Relaxed crystal structures

Lu2MoO6 (I41/acd), relaxed in r2SCAN:
{"group": "I4_1/acd", "origin": 2, "cell": {"a": 5.372, "c": 30.574}, "sites": [["Lu", "16d", 0, 0.25, 0.0361], ["Mo", "8a", 0, 0.25, 0.375], ["O", "16e", 0.2586, 0, 0.25], ["O", "32g", 0.1838, 0.4244, 0.413]]}

Lu2Mo3O12 (C2/c), relaxed in r2SCAN:
{"group": "C2/c", "cell": {"a": 7.423, "b": 11.173, "c": 11.191, "beta": 109.12}, "sites": [["Lu", "8f", 0.3331, 0.377, 0.4098], ["Mo", "4e", 0, 0.1284, 0.25], ["Mo", "8f", 0.1491, 0.388, 0.0593], ["O", "8f", 0.1728, 0.0381, 0.2205], ["O", "8f", 0.13, 0.207, 0.3934], ["O", "8f", 0.2347, 0.313, 0.2067], ["O", "8f", 0.367, 0.4536, 0.0429], ["O", "8f", 0.0516, 0.2809, 0.9439], ["O", "8f", 0.0571, 0.4613, 0.416]]}

LuMoO4(OH) (P21/c), relaxed in r2SCAN:
{"group": "P2_1/c", "cell": {"a": 5.179, "b": 12.15, "c": 6.62, "beta": 114.38}, "sites": [["Lu", "4e", 0.1356, 0.9498, 0.2965], ["Mo", "4e", 0.4108, 0.858, 0.8586], ["O", "4e", 0.2003, 0.9375, 0.9679], ["O", "4e", 0.739, 0.8434, 0.0838], ["O", "4e", 0.3066, 0.721, 0.7917], ["O", "4e", 0.5042, 0.9303, 0.658], ["O", "4e", 0.9705, 0.8963, 0.5434], ["H", "4e", 0.8492, 0.8331, 0.5205]]}

HfMoO5 (P21/c), relaxed in r2SCAN:
{"group": "P2_1/c", "cell": {"a": 5.116, "b": 11.918, "c": 6.446, "beta": 117.5}, "sites": [["Hf", "4e", 0.1418, 0.9583, 0.3147], ["Mo", "4e", 0.3662, 0.8593, 0.8555], ["O", "4e", 0.1392, 0.92, 0.977], ["O", "4e", 0.7141, 0.8794, 0.1047], ["O", "4e", 0.3193, 0.7142, 0.8311], ["O", "4e", 0.5148, 0.9381, 0.665], ["O", "4e", 1.0077, 0.9021, 0.5656]]}

Lu2Mo3O12 (I41/a), relaxed in r2SCAN:
{"group": "I4_1/a", "origin": 1, "cell": {"a": 5.132, "c": 33.268}, "sites": [["Mo", "4a", 0, 0, 0], ["Mo", "8e", 0, 0, 0.3363], ["Lu", "8e", 0, 0, 0.17], ["O", "16f", 0.2426, 0.1408, 0.9689], ["O", "16f", 0.2388, 0.1581, 0.3082], ["O", "16f", 0.1748, 0.7457, 0.3637]]}

LuMoO4(OH) (P-1), relaxed in r2SCAN:
{"group": "P-1", "cell": {"a": 5.119, "b": 6.518, "c": 6.672, "alpha": 103.35, "beta": 115.33, "gamma": 71.34}, "sites": [["Lu", "2i", 0.1738, 0.8986, 0.2867], ["Mo", "2i", 0.4943, 0.7149, 0.8211], ["O", "2i", 0.2229, 0.8564, 0.9452], ["O", "2i", 0.8276, 0.7069, 0.0521], ["O", "2i", 0.503, 0.4382, 0.7227], ["O", "2i", 0.538, 0.8742, 0.651], ["O", "2i", 0.0321, 0.7918, 0.5137], ["H", "2i", 0.9122, 0.6874, 0.4537]]}

LuMoO4(OH) (C2/c), relaxed in r2SCAN:
{"group": "C2/c", "cell": {"a": 7.841, "b": 9.224, "c": 8.266, "beta": 116.53}, "sites": [["Lu", "4b", 0, 0.5, 0], ["Mo", "4e", 0, 0.1661, 0.25], ["O", "8f", 0.1946, 0.0571, 0.3909], ["O", "8f", 0.0669, 0.2798, 0.1161], ["O", "4e", 0, 0.5834, 0.25], ["H", "4e", 0, 0.6879, 0.25]]}

LuMoO4(OH) (P212121), relaxed in r2SCAN:
{"group": "P2_12_12_1", "cell": {"a": 8.292, "b": 7.28, "c": 7.721}, "sites": [["Lu", "4a", 0.8887, 0.2321, 0.4822], ["Mo", "4a", 0.1254, 0.2368, 0.906], ["O", "4a", 0.3025, 0.2792, 0.7864], ["O", "4a", 0.9649, 0.2104, 0.7571], ["O", "4a", 0.1498, 0.0338, 0.0262], ["O", "4a", 0.092, 0.4282, 0.0432], ["O", "4a", 0.1409, 0.293, 0.416], ["H", "4a", 0.1405, 0.3547, 0.3047]]}

Lu(SO4)(OH) (Pnma), relaxed in r2SCAN:
{"group": "Pnma", "cell": {"a": 8.32, "b": 6.851, "c": 6.398}, "sites": [["Lu", "4c", 0.0559, 0.25, 0.1464], ["H", "4c", 0.2513, 0.25, 0.4495], ["S", "4c", 0.4085, 0.25, 0.8174], ["O", "4c", 0.0184, 0.25, 0.5053], ["O", "4c", 0.241, 0.25, 0.8824], ["O", "4c", 0.292, 0.25, 0.3085], ["O", "8d", 0.0585, 0.5801, 0.1771]]}
